Relaxed structures from a DFT study of a free-standing (010) film of 2 cation layers cut from antipolar orthorhombic (Pbca) HfO2; indexed on a 10.0 × 5.2 × 5.0 Å cell, bare

They can include metastable forms, forms that only their symmetry keeps from distorting, and reference structures, such as a clean host or a free molecule. Many lattices were held, and may come from another functional. Learned potentials proposed many of the starting structures, and made any amorphous part.

A film (8 Hf and 16 O atoms), relaxed in r2SCAN+rVV10:
24
Lattice="5.0416 0 0 0 9.9764 0 0 0 18.5" pbc="T T F"
O 2.593 2.581 7.003
O 4.946 4.785 7
O 4.969 7.569 7.003
O 2.618 9.774 7
Hf 1.814 1.182 8.135
Hf 3.778 3.677 8.062
Hf 0.707 6.17 8.135
Hf 3.785 8.665 8.062
O 0.203 2.414 8.819
O 2.307 4.931 8.824
O 2.318 7.403 8.819
O 0.215 9.92 8.824
O 2.724 2.415 9.681
O 4.827 4.931 9.676
O 4.838 7.403 9.681
O 2.736 9.92 9.677
Hf 4.334 1.182 10.365
Hf 1.257 3.677 10.438
Hf 3.228 6.17 10.365
Hf 1.264 8.665 10.437
O 0.073 2.581 11.497
O 2.425 4.786 11.5
O 2.448 7.569 11.497
O 0.097 9.774 11.5

A film (8 Hf and 16 O atoms), relaxed in r2SCAN+rVV10:
24
Lattice="5.0416 0 0 0 9.9764 0 0 0 18.5" pbc="T T F"
O 0.344 2.422 6.996
O 2.827 4.911 6.991
O 0.343 7.41 6.996
O 2.828 9.899 6.991
Hf 1.586 1.175 7.945
Hf 4.103 3.671 7.896
Hf 1.585 6.163 7.945
Hf 4.103 8.659 7.897
O 2.896 2.399 8.823
O 0.303 4.911 8.818
O 2.894 7.388 8.823
O 0.303 9.899 8.818
O 0.394 2.378 9.683
O 2.839 4.901 9.676
O 0.392 7.367 9.683
O 2.84 9.889 9.677
Hf 4.149 1.133 10.559
Hf 1.632 3.626 10.601
Hf 4.148 6.121 10.559
Hf 1.631 8.614 10.6
O 2.908 2.389 11.509
O 0.348 4.871 11.505
O 2.907 7.376 11.509
O 0.349 9.859 11.504
